RbPdH3 (P63/mmc)

RbPdH3 was built from KPdH3 (P63/mmc; itself a constructed crystal) by replacing K by Rb.

Structure relaxed by PBEsol in our DFT code. Relaxed separately: the hybrid HSE06 (our DFT code) and the machine-learned potential MACE-MPA-0.

Computing times, on virtual CPUs of a shared AMD EPYC server
Method | k-points | One run
PBEsol (our DFT code) | 6×6×6 | 16 s on 1 CPU
MGGAC (VASP) | 6×6×6 | not given
r2SCAN (VASP) | 6×6×6 | not given
HSE06 (our DFT code) | 6×6×6 | 36 s on 4 CPUs
MACE-MPA-0 | n/a | under 1 s on 1 CPU
One run is the wall time to compute the 10-atom cell from scratch, at fixed geometry with those k-points, plus any analysis of its bands, orbitals and charges, which differs between methods.

HSE06 tends to make a metal's bands too wide and its moments too large, so a GGA is often nearer to measurement. The density of states is a broadened average over interpolated bands, and can be 20% or more from the value at the Fermi level itself.

Property | PBEsol | HSE06 | MACE-MPA-0
Formation energy (eV/atom) | −0.254 | −0.232 | −0.257
Volume per atom (Å³) | 15.87 | 16.54 | 16.21
Bulk modulus (GPa) | 27 | n/a | 27
Density of states at E_F (states/eV per atom) | 0.11 | 0.09 | n/a
Shear modulus (GPa) | 13 | n/a | 13
Highest phonon at Γ (cm⁻¹) | 1443 | 1451 | 1342

It has no band gap in PBEsol. It has none in HSE06 either. Local-orbital LDA in the program SIESTA disagrees on the formation energy, giving −0.413 eV/atom.

At 0 K, PBEsol finds no imaginary vibration at the zone centre, though r2SCAN in the program VASP finds it unstable, with imaginary vibration at the zone centre (down to 240i cm⁻¹).

Hexagonal, P63/mmc (No. 194), with a = 5.918 Å, c = 5.234 Å
H 6h (0.2400, 0.1200, 1/4)
Rb 2c (1/3, 2/3, 1/4)
Pd 2a (0, 0, 0)